Relaxed surfaces of SiTaSb (P4/nmm)

Miller indices refer to the conventional cell with roughly a = 3.6 Å, c = 8.2 Å. A slab's termination, or an adsorbate's site, needn't be the most stable one. Unless it was free, the lattice is the bulk crystal's, which may come from another functional.

A (302) slab (18 Sb, 18 Si and 18 Ta atoms), relaxed in r2SCAN:
54
Lattice="3.658 0 0 0 25.5453 0 0 0 25.9986" pbc="T T F"
Sb 2.744 20.013 7.717
Si 2.744 25.2 7.668
Ta 0.915 1.418 8.227
Sb 0.915 4.41 8.746
Sb 2.744 11.192 8.775
Si 2.744 16.367 8.75
Ta 2.744 22.817 8.776
Ta 0.915 18.278 9.27
Si 0.915 24.657 9.273
Si 2.744 7.583 9.836
Ta 2.744 14.05 9.926
Sb 0.915 21.133 10.025
Sb 2.744 2.276 10.101
Ta 0.915 9.426 10.354
Si 0.915 15.891 10.397
Ta 2.744 5.152 10.92
Si 2.744 24.202 10.999
Sb 0.915 12.292 11.091
Sb 2.744 18.888 11.328
Ta 0.915 0.533 11.543
Si 0.915 7.04 11.487
Si 2.744 15.387 12.151
Ta 2.744 21.84 12.161
Sb 0.915 3.507 12.377
Sb 2.744 10.03 12.401
Si 0.915 23.687 12.743
Ta 0.915 17.238 12.76
Ta 2.744 12.981 13.239
Si 2.744 6.532 13.255
Sb 2.744 1.167 13.621
Sb 0.915 20.189 13.598
Ta 0.915 8.379 13.837
Si 0.915 14.832 13.848
Ta 2.744 4.141 14.456
Si 2.744 23.179 14.512
Sb 0.915 11.331 14.67
Sb 2.744 17.927 14.908
Si 0.915 6.017 14.999
Ta 0.915 25.067 15.079
Si 2.744 14.328 15.602
Ta 2.744 20.793 15.645
Sb 0.915 2.398 15.898
Sb 2.744 9.086 15.974
Ta 0.915 16.169 16.072
Si 0.915 22.636 16.163
Si 2.744 5.562 16.726
Ta 2.744 11.941 16.729
Ta 0.915 7.402 17.222
Si 0.915 13.852 17.248
Sb 0.915 19.027 17.223
Sb 2.744 0.264 17.252
Ta 2.744 3.256 17.771
Si 0.915 5.019 18.33
Sb 0.915 10.206 18.282
